Relaxed structures from a DFT study of Hf(OMe)4 adsorbed on amorphous SiO2 with 2.1 OSiMe3 and 2.1 OH per nm²

They can include metastable forms and reference structures, such as a clean host or a free molecule. Learned potentials proposed many of the starting structures, and made any amorphous part.

A slab (C13H48HfO64Si32), relaxed in r2SCAN+rVV10 with the first 34 atoms held:
158
Lattice="12.0481 0 0 -0.1842 12.0409 0 0 0 38" pbc="T T F"
H 6.495 8.504 5
H 1.397 2.37 5.221
H 5.891 4.253 5.189
H 11.44 11.547 5.236
O 0.269 11.591 5.618
O 0.771 2.226 5.933
O 8.161 3.645 6.092
H 10.633 4.226 6.212
Si 6.606 3.958 6.436
Si 6.571 8.685 6.449
Si 0.771 0.764 6.654
O 7.192 10.182 6.744
H 2.94 4.14 6.884
Si 9.444 3.98 7.027
O 5.941 2.668 7.147
O 7.549 7.546 7.092
O 5.076 8.57 7.086
O 2.237 0.405 7.21
O 6.488 5.182 7.481
O 9.145 0.083 7.704
O 11.695 0.874 7.784
O 9.067 5.368 7.81
O 3.884 10.753 7.875
O 9.703 2.679 7.951
Si 7.654 6.183 7.968
Si 7.948 10.878 8
Si 3.326 0.06 8.346
Si 10.2 1.178 8.301
Si 4.285 9.267 8.312
O 8.806 9.659 8.647
O 2.967 8.441 8.835
O 6.863 11.426 9.101
O 5.329 9.28 9.562
O 2.308 11.819 9.685
Si 3.011 4.297 8.331
O 3.01 5.893 8.458
O 4.474 1.164 8.662
Si 5.367 2.517 8.674
O 4.381 3.747 8.989
O 1.8 3.603 9.159
O 7.322 6.436 9.532
Si 2.848 7.02 9.574
O 6.523 2.631 9.829
O 10.329 1.084 9.905
Si 9.209 9.476 10.208
O 1.405 6.789 10.279
O 10.697 10.009 10.448
O 11.735 3.242 10.567
O 4.138 7.023 10.574
Si 1.302 3.314 10.677
O 9.006 7.969 10.727
Si 7.105 11.475 10.701
O 9.046 3.162 10.79
Si 10.454 2.337 10.938
Si 4.957 8.399 10.908
Si 7.607 2.436 11.028
Si 7.656 7.093 10.964
Si 2.015 0.301 11.136
O 7.921 0.855 11.076
O 8.201 10.371 11.101
O 1.991 1.934 11.22
O 0.317 11.851 11.338
O 6.405 8.002 11.498
O 1.679 4.581 11.65
Si 1.148 6.126 11.745
Si 11.446 10.602 11.749
O 5.855 11.242 11.697
O 3.945 9.248 11.833
O 7.927 6.036 12.145
O 0.324 9.371 12.232
O 11.683 6.168 12.331
O 2.75 11.623 12.268
O 10.716 1.799 12.43
O 7.165 2.768 12.559
O 1.937 7.17 12.727
O 10.371 11.194 12.834
Si 3.358 10.271 12.942
H 5.452 4.999 12.984
Si 1.153 8.489 13.312
Si 5.95 11.21 13.344
H 8.014 10.358 13.449
Si 10.321 0.65 13.492
H 3.852 5.334 13.668
Si 8.247 6.327 13.722
O 8.762 0.917 13.849
O 9.696 7.042 13.814
O 7.143 10.212 13.841
O 6.226 0.68 13.867
Si 7.39 1.795 13.86
H 4.599 3.74 13.895
C 4.802 4.818 13.85
Si 11.237 6.589 13.87
O 2.275 9.5 13.871
O 4.565 10.658 13.924
H 7.092 8.301 14.141
H 1.931 3.606 14.231
O 0.05 7.912 14.336
O 7.13 7.352 14.365
O 8.344 4.994 14.585
O 11.22 0.76 14.808
H 7.618 4.373 14.758
O 11.544 5.407 14.891
H 0.672 2.614 14.975
O 5.397 5.252 15.037
O 7.227 2.664 15.196
C 1.435 3.368 15.176
H 2.527 6.442 15.22
H 10.647 9.71 15.347
H 1.413 10.963 15.515
H 2.19 2.934 15.837
Si 0.701 4.897 15.93
O 4.994 8.389 16.044
H 9.229 10.561 15.978
H 4.364 1.89 16.059
C 1.995 6.215 16.148
C 10.295 10.373 16.141
H 3.275 9.508 16.155
Si 11.295 11.942 16.217
H 1.824 0.481 16.312
Hf 5.876 6.677 16.297
C 1.065 11.593 16.334
H 1.565 7.145 16.526
H 6.291 11.862 16.511
H 4.578 3.562 16.627
H 9.46 7.573 16.645
Si 6.686 2.285 16.747
C 4.848 2.52 16.811
C 4.136 9.232 16.767
H 8.148 0.269 16.85
H 9.405 5.819 16.893
H 2.745 5.878 16.871
C 7.107 0.501 17.085
O 7.617 6.805 17.142
H 10.382 9.826 17.084
H 4.656 10.152 17.058
C 9.006 6.774 17.245
H 1.3 11.077 17.269
H 9.98 1.426 17.485
H 11.049 3.947 17.469
C 10.959 0.971 17.646
C 11.935 4.574 17.572
H 7.37 4.467 17.725
H 3.771 8.739 17.677
H 11.678 1.776 17.803
H 4.46 2.227 17.791
H 8.68 3.292 17.799
C 7.599 3.413 17.9
O 4.942 6.011 17.868
H 11.627 5.514 18.035
H 6.954 0.274 18.144
H 0.578 4.08 18.259
H 9.314 6.916 18.289
H 10.908 0.387 18.568
H 7.335 3.188 18.937
C 5.068 5.734 19.229
H 4.851 4.677 19.429
H 6.083 5.949 19.586
H 4.364 6.337 19.814

A slab (C13H48HfO64Si32), relaxed in r2SCAN+rVV10 with the first 34 atoms held:
158
Lattice="12.0481 0 0 -0.1842 12.0409 0 0 0 38" pbc="T T F"
H 6.495 8.504 5
H 1.397 2.37 5.221
H 5.891 4.253 5.189
H 11.44 11.547 5.236
O 0.269 11.591 5.618
O 0.771 2.226 5.933
O 8.161 3.645 6.092
H 10.633 4.226 6.212
Si 6.606 3.958 6.436
Si 6.571 8.685 6.449
Si 0.771 0.764 6.654
O 7.192 10.182 6.744
H 2.94 4.14 6.884
Si 9.444 3.98 7.027
O 5.941 2.668 7.147
O 7.549 7.546 7.092
O 5.076 8.57 7.086
O 2.237 0.405 7.21
O 6.488 5.182 7.481
O 9.145 0.083 7.704
O 11.695 0.874 7.784
O 9.067 5.368 7.81
O 3.884 10.753 7.875
O 9.703 2.679 7.951
Si 7.654 6.183 7.968
Si 7.948 10.878 8
Si 3.326 0.06 8.346
Si 10.2 1.178 8.301
Si 4.285 9.267 8.312
O 8.806 9.659 8.647
O 2.967 8.441 8.835
O 6.863 11.426 9.101
O 5.329 9.28 9.562
O 2.308 11.819 9.685
Si 3.011 4.294 8.331
O 3.012 5.89 8.454
O 4.475 1.164 8.663
Si 5.368 2.517 8.675
O 4.382 3.747 8.989
O 1.802 3.595 9.159
O 7.317 6.435 9.532
Si 2.852 7.017 9.569
O 6.521 2.634 9.835
O 10.322 1.077 9.907
Si 9.206 9.473 10.209
O 1.411 6.787 10.274
O 10.696 9.997 10.459
O 11.729 3.233 10.557
O 4.143 7.02 10.567
Si 1.295 3.305 10.674
O 8.997 7.967 10.728
Si 7.103 11.475 10.699
O 9.046 3.157 10.791
Si 10.451 2.33 10.939
Si 4.954 8.401 10.908
Si 7.603 2.443 11.038
Si 7.647 7.093 10.964
Si 2.008 0.288 11.138
O 7.902 0.857 11.093
O 8.204 10.376 11.1
O 1.973 1.921 11.222
O 0.318 11.818 11.35
O 6.401 8.008 11.499
O 1.666 4.573 11.645
Si 1.147 6.121 11.736
O 5.845 11.221 11.679
O 3.937 9.238 11.838
Si 11.432 10.584 11.771
O 7.907 6.038 12.15
O 11.669 6.185 12.288
O 0.266 9.338 12.292
O 2.744 11.613 12.267
O 10.72 1.797 12.433
H 4.701 4.909 12.508
O 7.181 2.794 12.571
O 1.937 7.156 12.726
O 10.356 11.2 12.841
Si 3.346 10.259 12.945
Si 1.144 8.456 13.336
Si 5.938 11.214 13.323
H 8.001 10.365 13.438
Si 10.318 0.656 13.502
C 4.544 4.576 13.541
H 4.666 3.486 13.568
Si 8.224 6.343 13.723
O 6.221 0.691 13.816
H 3.506 4.803 13.816
Si 11.212 6.556 13.831
O 9.681 7.058 13.8
O 7.132 10.224 13.838
O 8.763 0.934 13.862
Si 7.387 1.804 13.863
O 2.256 9.492 13.871
O 4.553 10.677 13.915
H 7.106 8.343 14.16
O 5.458 5.198 14.407
O 7.134 7.393 14.383
O 0.073 7.823 14.369
O 8.317 5.024 14.615
H 7.559 4.428 14.716
O 11.21 0.754 14.828
O 11.469 5.289 14.756
O 7.191 2.62 15.231
H 10.612 9.661 15.216
H 4.227 1.719 15.512
H 0.821 2.739 15.486
H 1.416 10.961 15.531
O 4.638 8.274 15.623
H 2.033 4.001 15.772
Hf 5.477 6.534 15.869
H 9.201 10.494 15.885
C 10.267 10.293 16.036
H 4.285 3.351 16.207
C 1.12 3.544 16.162
H 3.828 10.071 16.207
Si 11.251 11.868 16.202
Si 11.823 4.816 16.309
H 1.762 0.45 16.398
C 4.562 2.307 16.369
C 1.024 11.549 16.361
H 6.039 11.695 16.411
H 9.907 3.278 16.457
H 2.801 8.658 16.498
C 3.835 9.02 16.506
Si 6.39 2.136 16.637
H 8.864 7.218 16.63
H 7.88 0.141 16.781
H 1.326 6.657 16.885
C 6.829 0.353 16.992
C 10.262 4.132 17.038
H 9.468 4.879 17.018
O 4.162 5.74 17.05
H 10.353 9.706 16.956
H 1.369 3.101 17.13
O 6.954 6.611 17.138
H 4.021 1.949 17.25
H 11.701 7.12 17.227
C 0.37 6.296 17.272
H 1.239 10.998 17.282
C 8.152 7.247 17.466
H 4.209 8.958 17.537
H 9.809 1.1 17.6
C 10.846 0.773 17.69
H 7.983 8.3 17.725
H 6.925 4.29 17.764
H 11.46 1.657 17.866
H 6.66 0.132 18.05
C 6.98 3.227 18.015
H 10.407 3.81 18.072
H 8.013 3.003 18.287
H 0.512 6.034 18.323
H 8.621 6.755 18.327
H 3.343 4.385 18.357
C 3.813 5.376 18.35
H 10.917 0.134 18.574
H 3.099 6.091 18.774
H 6.357 3.058 18.898
H 4.696 5.344 19

A slab (C13H48HfO64Si32), relaxed in r2SCAN+rVV10 with the first 34 atoms held:
158
Lattice="12.0481 0 0 -0.1842 12.0409 0 0 0 38" pbc="T T F"
H 6.495 8.504 5
H 1.397 2.37 5.221
H 5.891 4.253 5.189
H 11.44 11.547 5.236
O 0.269 11.591 5.618
O 0.771 2.226 5.933
O 8.161 3.645 6.092
H 10.633 4.226 6.212
Si 6.606 3.958 6.436
Si 6.571 8.685 6.449
Si 0.771 0.764 6.654
O 7.192 10.182 6.744
H 2.94 4.14 6.884
Si 9.444 3.98 7.027
O 5.941 2.668 7.147
O 7.549 7.546 7.092
O 5.076 8.57 7.086
O 2.237 0.405 7.21
O 6.488 5.182 7.481
O 9.145 0.083 7.704
O 11.695 0.874 7.784
O 9.067 5.368 7.81
O 3.884 10.753 7.875
O 9.703 2.679 7.951
Si 7.654 6.183 7.968
Si 7.948 10.878 8
Si 3.326 0.06 8.346
Si 10.2 1.178 8.301
Si 4.285 9.267 8.312
O 8.806 9.659 8.647
O 2.967 8.441 8.835
O 6.863 11.426 9.101
O 5.329 9.28 9.562
O 2.308 11.819 9.685
Si 3.011 4.298 8.332
O 3.01 5.894 8.46
O 4.474 1.164 8.662
Si 5.367 2.517 8.674
O 4.381 3.747 8.988
O 1.8 3.607 9.162
O 7.321 6.436 9.532
Si 2.847 7.021 9.576
O 6.521 2.632 9.834
O 10.329 1.083 9.905
Si 9.21 9.475 10.207
O 1.406 6.788 10.285
O 10.698 10.007 10.443
O 11.733 3.242 10.566
O 4.137 7.025 10.576
Si 1.3 3.315 10.679
O 9.005 7.968 10.728
Si 7.107 11.475 10.701
O 9.046 3.163 10.789
Si 10.453 2.337 10.936
Si 4.956 8.402 10.909
Si 7.607 2.437 11.032
Si 7.655 7.094 10.964
Si 2.014 0.302 11.135
O 7.921 0.855 11.075
O 8.204 10.372 11.101
O 1.989 1.935 11.22
O 0.316 11.852 11.336
O 6.404 8.005 11.498
O 1.673 4.58 11.657
Si 11.449 10.599 11.743
O 5.857 11.242 11.698
Si 1.146 6.126 11.751
O 3.944 9.251 11.834
O 7.921 6.038 12.148
O 0.33 9.368 12.221
O 11.68 6.171 12.336
O 2.749 11.626 12.267
O 10.714 1.796 12.427
O 7.176 2.767 12.566
O 1.934 7.17 12.735
O 10.374 11.187 12.829
H 5.426 5.053 12.941
Si 3.357 10.274 12.942
Si 1.151 8.492 13.312
Si 5.951 11.211 13.345
Si 10.326 0.643 13.487
H 8.013 10.356 13.457
H 3.814 5.308 13.632
Si 8.24 6.331 13.725
O 8.768 0.903 13.85
H 4.628 3.743 13.828
C 4.786 4.83 13.804
O 9.688 7.049 13.812
O 7.139 10.209 13.844
O 6.23 0.68 13.867
Si 7.401 1.789 13.864
Si 11.229 6.599 13.872
O 2.271 9.505 13.871
O 4.563 10.663 13.924
H 7.086 8.307 14.145
O 0.04 7.926 14.333
H 1.932 3.566 14.38
O 7.125 7.358 14.37
O 8.338 5.001 14.592
O 11.235 0.751 14.795
H 7.623 4.367 14.757
O 11.535 5.421 14.899
O 5.363 5.265 14.999
H 0.618 2.633 15.101
O 7.246 2.652 15.207
H 2.506 6.44 15.224
C 1.391 3.374 15.311
H 10.582 9.726 15.432
H 1.365 10.892 15.57
H 4.371 1.824 15.943
H 2.105 2.943 16.017
Si 0.664 4.943 15.983
O 4.981 8.41 16.027
H 9.179 10.643 16
C 1.972 6.252 16.16
H 3.276 9.547 16.171
C 10.234 10.428 16.194
Si 11.28 11.969 16.228
H 1.832 0.425 16.32
Hf 5.83 6.681 16.276
C 1.037 11.561 16.367
H 6.414 11.831 16.45
H 4.53 3.496 16.521
H 1.554 7.2 16.506
H 9.37 7.614 16.638
Si 6.653 2.263 16.739
C 4.809 2.459 16.718
C 4.154 9.275 16.76
H 2.716 5.928 16.894
H 9.368 5.857 16.871
H 8.182 0.318 17.025
H 4.691 10.197 17.012
C 7.108 0.494 17.111
O 7.556 6.787 17.153
C 8.946 6.798 17.237
H 10.284 9.914 17.158
H 1.248 11.064 17.318
H 10.011 1.546 17.427
H 10.977 4.082 17.538
C 10.977 1.072 17.61
C 11.872 4.7 17.625
H 11.719 1.864 17.726
H 4.379 2.158 17.678
H 7.311 4.464 17.702
H 3.816 8.807 17.693
O 4.872 6.019 17.834
H 8.575 3.258 17.929
C 7.493 3.411 17.929
H 11.573 5.661 18.05
H 6.819 0.245 18.137
H 0.5 4.222 18.34
H 9.264 6.941 18.277
H 10.912 0.535 18.56
H 7.133 3.228 18.945
C 4.993 5.739 19.195
H 4.742 4.69 19.394
H 6.016 5.921 19.549
H 4.309 6.364 19.78

A slab (C13H48HfO64Si32), relaxed in r2SCAN+rVV10 with the first 34 atoms held:
158
Lattice="12.0481 0 0 -0.1842 12.0409 0 0 0 38" pbc="T T F"
H 6.495 8.504 5
H 1.397 2.37 5.221
H 5.891 4.253 5.189
H 11.44 11.547 5.236
O 0.269 11.591 5.618
O 0.771 2.226 5.933
O 8.161 3.645 6.092
H 10.633 4.226 6.212
Si 6.606 3.958 6.436
Si 6.571 8.685 6.449
Si 0.771 0.764 6.654
O 7.192 10.182 6.744
H 2.94 4.14 6.884
Si 9.444 3.98 7.027
O 5.941 2.668 7.147
O 7.549 7.546 7.092
O 5.076 8.57 7.086
O 2.237 0.405 7.21
O 6.488 5.182 7.481
O 9.145 0.083 7.704
O 11.695 0.874 7.784
O 9.067 5.368 7.81
O 3.884 10.753 7.875
O 9.703 2.679 7.951
Si 7.654 6.183 7.968
Si 7.948 10.878 8
Si 3.326 0.06 8.346
Si 10.2 1.178 8.301
Si 4.285 9.267 8.312
O 8.806 9.659 8.647
O 2.967 8.441 8.835
O 6.863 11.426 9.101
O 5.329 9.28 9.562
O 2.308 11.819 9.685
Si 3.02 4.302 8.332
O 3.006 5.896 8.483
O 4.472 1.164 8.661
Si 5.369 2.513 8.67
O 4.391 3.748 8.989
O 1.808 3.598 9.147
O 7.312 6.442 9.524
Si 2.839 7.027 9.594
O 6.534 2.598 9.815
O 10.357 1.112 9.902
Si 9.194 9.46 10.209
O 1.408 6.784 10.328
O 10.666 10.031 10.453
O 11.744 3.302 10.56
O 4.128 7.04 10.596
Si 1.313 3.333 10.669
O 9.013 7.952 10.718
Si 7.108 11.478 10.707
O 9.046 3.17 10.789
Si 10.472 2.375 10.924
Si 4.974 8.402 10.916
Si 7.62 2.416 11.011
Si 7.668 7.064 10.968
Si 1.996 0.311 11.12
O 7.978 0.838 11.059
O 8.154 10.321 11.114
O 1.973 1.94 11.21
O 0.308 11.851 11.329
O 6.416 7.982 11.502
O 1.76 4.572 11.648
O 5.875 11.297 11.74
Si 1.213 6.107 11.806
Si 11.419 10.62 11.753
O 3.992 9.283 11.85
O 7.969 5.977 12.1
O 0.289 9.374 12.227
O 2.743 11.656 12.249
O 10.762 1.835 12.405
O 7.12 2.72 12.525
O 11.797 6.041 12.497
O 1.981 7.211 12.743
O 10.347 11.245 12.816
Si 3.356 10.311 12.923
H 7.702 9.882 13.082
Si 1.158 8.523 13.3
Si 5.941 11.221 13.391
Si 10.37 0.703 13.487
H 4.404 3.548 13.695
Si 8.357 6.199 13.687
O 9.752 7.05 13.736
O 2.267 9.55 13.847
O 7.076 10.094 13.794
O 8.857 1.086 13.932
Si 7.427 1.836 13.874
O 4.509 10.768 13.934
O 6.349 0.645 13.968
H 1.804 2.195 14.01
H 5.421 4.961 13.961
Si 11.274 6.611 13.958
O 8.749 4.767 14.314
O 7.223 7.034 14.427
O 0.098 7.948 14.36
C 4.773 4.235 14.462
H 5.184 7.055 14.602
O 11.33 0.744 14.749
H 0.748 3.415 14.736
H 8.104 4.186 14.743
H 3.902 4.762 14.865
C 1.4 2.567 14.957
O 4.89 7.882 15.015
O 7.148 2.792 15.146
O 11.534 5.567 15.15
H 3.001 7.083 15.346
H 10.507 10.187 15.327
H 2.089 11.578 15.286
H 2.243 2.931 15.546
H 4.365 1.241 15.687
Hf 7.012 8.639 15.736
Si 0.475 1.186 15.794
Si 5.699 3.342 15.814
C 3.77 7.644 15.881
H 9.163 11.218 15.88
O 8.844 9.184 15.988
C 9.703 10.282 16.064
C 1.409 11.776 16.113
H 3.374 8.617 16.158
O 6.035 10.257 16.3
H 0.837 10.864 16.305
C 4.751 1.891 16.474
H 6.667 5.388 16.836
Si 11.472 5.708 16.812
H 4.091 7.102 16.774
H 4.154 10.898 16.838
H 9.651 4.006 16.858
H 10.617 8.02 16.9
H 2.02 11.977 16.997
H 5.399 1.288 17.112
H 3.91 2.232 17.085
H 1.847 5.394 17.086
H 0.333 8.017 17.057
H 10.163 10.345 17.059
C 6.181 4.477 17.192
H 9.059 5.625 17.188
H 11.006 2.453 17.324
H 1.028 3.845 17.296
C 11.467 7.492 17.338
C 5.085 10.532 17.286
C 11.685 1.605 17.403
C 9.88 4.931 17.387
O 6.774 7.658 17.388
C 0.959 4.91 17.504
H 11.098 0.737 17.718
H 5.297 4.785 17.757
H 6.86 3.973 17.884
H 4.853 9.641 17.887
H 5.454 11.304 17.973
H 0.356 1.819 18.196
H 11.366 7.541 18.427
H 9.892 4.728 18.461
H 0.99 5.045 18.589
C 7.304 7.544 18.677
H 8.361 7.839 18.696
H 7.229 6.508 19.026
H 6.757 8.182 19.38

A slab (C13H48HfO64Si32), relaxed in r2SCAN+rVV10 with the first 34 atoms held:
158
Lattice="12.0481 0 0 -0.1842 12.0409 0 0 0 38" pbc="T T F"
H 6.495 8.504 5
H 1.397 2.37 5.221
H 5.891 4.253 5.189
H 11.44 11.547 5.236
O 0.269 11.591 5.618
O 0.771 2.226 5.933
O 8.161 3.645 6.092
H 10.633 4.226 6.212
Si 6.606 3.958 6.436
Si 6.571 8.685 6.449
Si 0.771 0.764 6.654
O 7.192 10.182 6.744
H 2.94 4.14 6.884
Si 9.444 3.98 7.027
O 5.941 2.668 7.147
O 7.549 7.546 7.092
O 5.076 8.57 7.086
O 2.237 0.405 7.21
O 6.488 5.182 7.481
O 9.145 0.083 7.704
O 11.695 0.874 7.784
O 9.067 5.368 7.81
O 3.884 10.753 7.875
O 9.703 2.679 7.951
Si 7.654 6.183 7.968
Si 7.948 10.878 8
Si 3.326 0.06 8.346
Si 10.2 1.178 8.301
Si 4.285 9.267 8.312
O 8.806 9.659 8.647
O 2.967 8.441 8.835
O 6.863 11.426 9.101
O 5.329 9.28 9.562
O 2.308 11.819 9.685
Si 3.01 4.295 8.332
O 3.006 5.891 8.454
O 4.473 1.163 8.662
Si 5.363 2.517 8.665
O 4.382 3.746 8.989
O 1.804 3.591 9.16
O 7.327 6.44 9.53
Si 2.85 7.017 9.572
O 6.544 2.625 9.787
O 10.347 1.1 9.909
Si 9.21 9.484 10.211
O 1.413 6.777 10.287
O 10.68 10.056 10.48
O 11.743 3.262 10.581
O 4.149 7.014 10.562
Si 1.312 3.314 10.684
O 9.022 7.973 10.718
Si 7.102 11.477 10.701
O 9.047 3.16 10.821
Si 4.973 8.385 10.903
Si 10.466 2.349 10.95
Si 7.601 2.433 11.002
Si 7.68 7.085 10.963
Si 2.034 0.29 11.146
O 7.933 0.854 11.062
O 8.181 10.358 11.106
O 1.979 1.921 11.225
O 0.364 11.793 11.426
O 6.419 7.987 11.499
O 1.725 4.573 11.65
O 5.858 11.263 11.711
Si 1.186 6.116 11.762
O 3.965 9.23 11.837
Si 11.412 10.6 11.816
O 7.981 6.018 12.122
O 2.84 11.645 12.237
O 0.178 9.31 12.34
O 10.751 1.814 12.443
O 11.731 6.11 12.373
O 7.052 2.766 12.494
O 1.961 7.198 12.712
Si 3.373 10.27 12.925
O 10.332 11.248 12.87
Si 1.139 8.471 13.349
H 7.993 10.289 13.348
Si 5.957 11.212 13.356
Si 10.273 0.709 13.516
Si 8.314 6.279 13.708
O 8.713 1.044 13.813
Si 7.307 1.842 13.823
O 9.738 7.065 13.798
O 2.233 9.556 13.821
O 6.186 0.682 13.901
Si 11.258 6.54 13.895
O 7.17 10.251 13.854
O 4.586 10.604 13.935
H 4.244 2.746 13.974
H 4.728 4.442 14.061
H 7.022 8.084 14.17
O 7.152 7.159 14.416
O 0.136 7.795 14.415
O 8.552 4.904 14.479
H 4.049 7.673 14.513
H 1.656 0.237 14.723
C 4.408 3.582 14.658
H 7.896 4.228 14.713
H 3.384 0.656 14.764
O 11.071 0.804 14.903
O 11.479 5.316 14.896
O 7.102 2.781 15.119
H 3.446 3.832 15.11
C 2.504 0.459 15.383
H 10.55 9.756 15.452
H 3.643 6.359 15.623
C 3.992 7.397 15.572
H 0.174 10.246 15.749
H 2.266 1.375 15.934
Si 5.683 3.183 15.954
H 5.003 7.441 15.989
C 11.203 10.296 16.142
H 1.371 3.465 16.238
H 8.256 11.612 16.213
H 10.144 3.065 16.321
O 3.113 8.238 16.268
O 2.555 11.445 16.26
Si 10.883 0.025 16.376
H 6.458 5.507 16.367
H 5.126 0.815 16.485
Si 11.562 5.068 16.536
H 1.966 5.087 16.633
C 9.092 0.13 16.889
H 8.736 1.162 16.927
C 1.198 4.343 16.864
H 9.228 4.432 16.941
C 5.244 1.745 17.043
C 10.184 3.913 17.008
C 6.107 4.672 16.977
H 11.2 9.757 17.093
H 10.46 7.203 17.153
H 0.175 7.361 17.204
Hf 3.022 9.883 17.283
C 11.388 6.693 17.428
H -0.009 1.919 17.497
H 5.224 5.013 17.525
H 0.937 0.426 17.613
C 11.977 0.842 17.64
H 4.308 1.929 17.578
H 6.881 4.434 17.711
H 6.03 1.596 17.788
H 1.323 4.047 17.909
H 8.793 11.739 17.888
H 10.303 3.531 18.025
H 6.782 9.798 18.012
O 4.76 10.133 18.032
H 11.367 6.527 18.509
H 11.569 0.664 18.639
C 6.019 10.321 18.597
H 6.276 11.385 18.619
O 1.7 9.631 18.654
H -0.11 8.982 19.363
H 6.044 9.936 19.622
C 0.739 9.609 19.658
H 0.367 10.619 19.865
H 1.156 9.201 20.585

A slab (C13H48HfO64Si32), relaxed in r2SCAN+rVV10 with the first 34 atoms held:
158
Lattice="12.0481 0 0 -0.1842 12.0409 0 0 0 38" pbc="T T F"
H 6.495 8.504 5
H 1.397 2.37 5.221
H 5.891 4.253 5.189
H 11.44 11.547 5.236
O 0.269 11.591 5.618
O 0.771 2.226 5.933
O 8.161 3.645 6.092
H 10.633 4.226 6.212
Si 6.606 3.958 6.436
Si 6.571 8.685 6.449
Si 0.771 0.764 6.654
O 7.192 10.182 6.744
H 2.94 4.14 6.884
Si 9.444 3.98 7.027
O 5.941 2.668 7.147
O 7.549 7.546 7.092
O 5.076 8.57 7.086
O 2.237 0.405 7.21
O 6.488 5.182 7.481
O 9.145 0.083 7.704
O 11.695 0.874 7.784
O 9.067 5.368 7.81
O 3.884 10.753 7.875
O 9.703 2.679 7.951
Si 7.654 6.183 7.968
Si 7.948 10.878 8
Si 3.326 0.06 8.346
Si 10.2 1.178 8.301
Si 4.285 9.267 8.312
O 8.806 9.659 8.647
O 2.967 8.441 8.835
O 6.863 11.426 9.101
O 5.329 9.28 9.562
O 2.308 11.819 9.685
Si 3.012 4.299 8.329
O 3.008 5.893 8.463
O 4.471 1.163 8.659
Si 5.361 2.515 8.665
O 4.381 3.746 8.989
O 1.799 3.597 9.146
O 7.331 6.432 9.536
Si 2.845 7.022 9.576
O 6.528 2.609 9.804
O 10.338 1.096 9.905
Si 9.205 9.474 10.21
O 1.401 6.802 10.28
O 10.682 10.033 10.469
O 11.734 3.269 10.556
O 4.136 7.024 10.575
Si 1.302 3.326 10.667
O 9.014 7.967 10.725
Si 7.103 11.476 10.7
O 9.035 3.172 10.767
Si 10.451 2.365 10.92
Si 4.967 8.393 10.909
Si 7.606 2.431 11.003
Si 7.674 7.077 10.975
Si 2.012 0.3 11.136
O 7.936 0.849 11.082
O 8.18 10.354 11.103
O 1.977 1.935 11.207
O 0.323 11.839 11.376
O 6.411 7.981 11.502
O 1.7 4.595 11.628
O 5.848 11.255 11.692
Si 1.158 6.137 11.751
O 3.961 9.246 11.846
Si 11.404 10.626 11.788
O 7.978 6.024 12.149
O 0.227 9.379 12.329
O 2.77 11.636 12.261
O 10.704 1.846 12.418
O 11.706 6.16 12.356
O 7.117 2.776 12.511
O 1.943 7.205 12.715
O 10.302 11.263 12.823
Si 3.36 10.277 12.939
Si 1.134 8.491 13.341
H 7.974 10.254 13.333
Si 5.955 11.212 13.337
H 4.694 3.771 13.411
Si 10.296 0.72 13.495
H 0.785 2.847 13.728
H 2.56 2.965 13.708
Si 8.311 6.268 13.741
Si 7.344 1.849 13.846
O 7.147 10.222 13.831
O 6.239 0.679 13.861
O 8.767 1.074 13.925
Si 11.271 6.529 13.92
O 9.741 7.032 13.853
O 2.259 9.527 13.868
O 4.57 10.655 13.931
H 5.399 5.235 14.108
H 7.031 8.082 14.192
C 1.695 2.691 14.317
C 4.792 4.353 14.331
O 7.155 7.159 14.448
O 0.103 7.855 14.403
O 8.535 4.889 14.515
H 1.763 1.625 14.556
H 3.798 4.698 14.624
H 7.873 4.215 14.738
O 11.245 0.795 14.777
O 11.606 5.33 14.904
H 3.73 7.228 14.895
O 7.039 2.782 15.128
H 4.236 1.275 15.41
H 10.585 9.738 15.355
O 1.653 3.457 15.489
Si 5.549 3.36 15.707
H 1.364 11.024 15.746
H 9.138 10.661 15.789
C 3.469 7.19 15.957
C 10.173 10.449 16.076
C 4.514 1.917 16.246
O 2.403 6.312 16.172
Si 11.177 12.009 16.214
Hf 0.969 5.057 16.329
H 3.2 8.202 16.279
H 4.356 6.871 16.513
C 0.926 11.648 16.528
H 1.689 0.532 16.583
H 9.758 4.552 16.604
H 3.593 2.293 16.7
H 0.685 8.39 16.807
H 6.597 5.283 16.864
H 8.805 7.692 16.88
H 5.043 1.306 16.981
H 10.134 9.945 17.042
C 5.961 4.444 17.158
H 9.647 1.36 17.328
O 11.7 6.707 17.387
C 10.684 1.083 17.534
H 1.052 11.125 17.481
H 11.274 2 17.567
H 5.039 4.851 17.581
C 9.767 4.629 17.695
C 0.336 7.926 17.727
H 6.467 3.879 17.944
H 8.743 4.456 18.034
C 8.976 7.552 17.95
H 10.395 3.843 18.109
O 0.865 4.297 18.137
H 11.702 8.612 18.236
H 1.629 2.379 18.285
Si 10.309 6.295 18.281
H 8.042 7.181 18.384
H 1.182 7.706 18.38
H 9.17 8.527 18.399
H 10.725 0.62 18.523
C 1.305 3.222 18.91
H 2.148 3.519 19.545
H 0.501 2.864 19.567
C 10.78 6.283 20.081
H 11.601 5.582 20.243
H 11.091 7.266 20.442
H 9.933 5.964 20.694
